Relaxed structures: PtSeS on MoTe2

In the stack, the two sheets are strained by up to about 3% to share a cell.

The stack (Mo7Pt7S7Se7Te14), relaxed in r2SCAN+rVV10:
42
Lattice="9.457 0 0 -4.7285 8.19 0 0 0 23.737" pbc="T T F"
Te 4.053 0.78 7.01
Te 0.676 1.95 7.011
Te 6.755 3.12 7.01
Te 3.378 4.29 7.01
Te 0 5.46 7.011
Te -3.377 6.63 7.011
Te 2.702 7.8 7.011
Mo 0 -0.001 8.797
Mo 6.079 1.17 8.794
Mo 2.703 2.341 8.795
Mo -0.675 3.508 8.794
Mo 5.405 4.68 8.795
Mo 2.027 5.851 8.795
Mo -1.352 7.021 8.795
Te 4.053 0.781 10.585
Te 0.682 1.95 10.58
Te 6.755 3.116 10.584
Te 3.379 4.294 10.58
Te -0.003 5.458 10.572
Te -3.379 6.627 10.585
Te 2.699 7.804 10.583
S 5.716 0.951 14.141
S -0.373 2.121 14.146
S 3.011 3.284 14.145
S 6.388 4.462 14.143
S 3.689 6.797 14.142
S -2.39 7.972 14.141
S 0.313 5.633 14.154
Pt 0.31 0.17 15.379
Pt 3.688 1.34 15.382
Pt 7.064 2.51 15.382
Pt 0.986 3.679 15.382
Pt 4.363 4.851 15.38
Pt -1.718 6.02 15.382
Pt 1.661 7.191 15.382
Se 7.742 0.561 16.755
Se 1.661 1.729 16.755
Se 5.038 2.9 16.757
Se -1.041 4.071 16.755
Se 2.336 5.24 16.755
Se 5.713 6.41 16.754
Se -0.365 7.579 16.756
